Relaxed point defects in Sr2HgBi (P4/mmm)

Each is one defect in a periodic cell, named by the atoms that it adds and removes. Nearby atoms may have rearranged, and its site needn't be the most stable one. Unless it was free, the lattice is the bulk crystal's, which may come from another functional.

One Sr vacancy (Bi12Hg12Sr23), relaxed in r2SCAN+rVV10:
47
Lattice="10.8993 0 0 0 10.8993 0 0 0 13.2029" pbc="T T T"
Hg 5.45 0.054 0.02
Hg 5.45 5.396 0.02
Bi 2.629 8.174 0.017
Bi 8.27 8.174 0.017
Sr 2.484 0.222 2.2
Sr 8.415 0.222 2.2
Sr 5.45 2.725 2.2
Sr 2.484 5.227 2.2
Sr 8.415 5.227 2.2
Sr 0 8.174 2.2
Sr 5.45 8.174 2.2
Hg 5.45 0.054 4.381
Hg 5.45 5.396 4.381
Bi 2.629 8.174 4.384
Bi 8.27 8.174 4.384
Bi 2.926 2.725 4.471
Bi 7.974 2.725 4.471
Hg 0 5.651 4.508
Hg 0 10.698 4.508
Sr 0 2.725 6.219
Sr 5.45 8.174 6.43
Sr 2.742 0.001 6.605
Sr 8.157 0.001 6.605
Sr 2.742 5.448 6.605
Sr 8.157 5.448 6.605
Sr 5.45 2.725 6.794
Sr 0 8.174 6.792
Hg 0 0.189 8.802
Bi 2.464 2.725 8.802
Bi 8.436 2.725 8.802
Hg 0 5.261 8.802
Hg 5.45 5.562 8.802
Bi 2.908 8.174 8.802
Bi 7.991 8.174 8.802
Hg 5.45 10.787 8.802
Sr 5.45 2.725 10.81
Sr 0 8.174 10.811
Sr 2.742 0.001 10.999
Sr 8.157 0.001 10.999
Sr 2.742 5.448 10.999
Sr 8.157 5.448 10.999
Sr 5.45 8.174 11.174
Sr 0 2.725 11.385
Bi 2.926 2.725 13.133
Bi 7.974 2.725 13.133
Hg 0 5.651 13.096
Hg 0 10.698 13.096

One Hg vacancy (Bi12Hg11Sr24), relaxed in r2SCAN+rVV10:
47
Lattice="10.8993 0 0 0 10.8993 0 0 0 13.2029" pbc="T T T"
Hg 5.45 0 0
Bi 2.699 2.699 0
Bi 8.2 2.699 0
Hg 0 5.45 0
Hg 5.45 5.45 0
Bi 2.699 8.2 0
Bi 8.2 8.2 0
Sr 2.759 0 2.21
Sr 8.14 0 2.21
Sr 5.45 2.729 2.194
Sr 0 2.759 2.21
Sr 2.729 5.45 2.194
Sr 8.17 5.45 2.194
Sr 0 8.14 2.21
Sr 5.45 8.17 2.194
Hg 0 0 4.326
Hg 5.45 0 4.433
Bi 2.725 2.725 4.398
Bi 8.174 2.725 4.398
Hg 0 5.45 4.433
Hg 5.45 5.45 4.399
Bi 2.725 8.174 4.398
Bi 8.174 8.174 4.398
Sr 2.713 0 6.601
Sr 8.186 0 6.601
Sr 0 2.713 6.601
Sr 5.45 2.724 6.601
Sr 2.724 5.45 6.601
Sr 8.175 5.45 6.601
Sr 0 8.186 6.601
Sr 5.45 8.175 6.601
Hg 5.45 0 8.77
Bi 2.725 2.725 8.805
Bi 8.174 2.725 8.805
Hg 0 5.45 8.77
Hg 5.45 5.45 8.803
Bi 2.725 8.174 8.805
Bi 8.174 8.174 8.805
Hg 0 0 8.877
Sr 2.759 0 10.993
Sr 8.14 0 10.993
Sr 5.45 2.729 11.009
Sr 0 2.759 10.993
Sr 2.729 5.45 11.009
Sr 8.17 5.45 11.009
Sr 0 8.14 10.993
Sr 5.45 8.17 11.009

One Bi vacancy (Bi11Hg12Sr24), relaxed in r2SCAN+rVV10:
47
Lattice="10.8993 0 0 0 10.8993 0 0 0 13.2029" pbc="T T T"
Hg 0.079 0.079 0
Hg 5.371 0.079 0
Bi 8.174 2.725 0
Hg 0.079 5.371 0
Hg 5.371 5.371 0
Bi 2.725 8.174 0
Bi 8.174 8.174 0
Sr 5.507 2.725 2.212
Sr 10.842 2.725 2.212
Sr 2.725 5.507 2.212
Sr 8.174 5.465 2.193
Sr 5.465 8.174 2.193
Sr 10.884 8.174 2.193
Sr 2.725 10.842 2.212
Sr 8.174 10.884 2.193
Bi 2.725 2.725 4.305
Bi 8.174 2.725 4.408
Hg 5.455 5.455 4.394
Hg 10.894 5.455 4.394
Bi 2.725 8.174 4.408
Bi 8.174 8.174 4.398
Hg 5.455 10.894 4.394
Hg 10.894 10.894 4.394
Sr 5.456 2.725 6.601
Sr 10.892 2.725 6.601
Sr 2.725 5.456 6.601
Sr 8.174 5.454 6.601
Sr 5.454 8.174 6.601
Sr 10.895 8.174 6.601
Sr 2.725 10.892 6.601
Sr 8.174 10.895 6.601
Bi 8.174 2.725 8.795
Hg 5.455 5.455 8.809
Hg 10.894 5.455 8.809
Bi 2.725 8.174 8.795
Bi 8.174 8.174 8.805
Hg 5.455 10.894 8.809
Hg 10.894 10.894 8.809
Bi 2.725 2.725 8.898
Sr 5.507 2.725 10.991
Sr 10.842 2.725 10.991
Sr 2.725 5.507 10.991
Sr 8.174 5.465 11.01
Sr 5.465 8.174 11.01
Sr 10.884 8.174 11.01
Sr 2.725 10.842 10.991
Sr 8.174 10.884 11.01
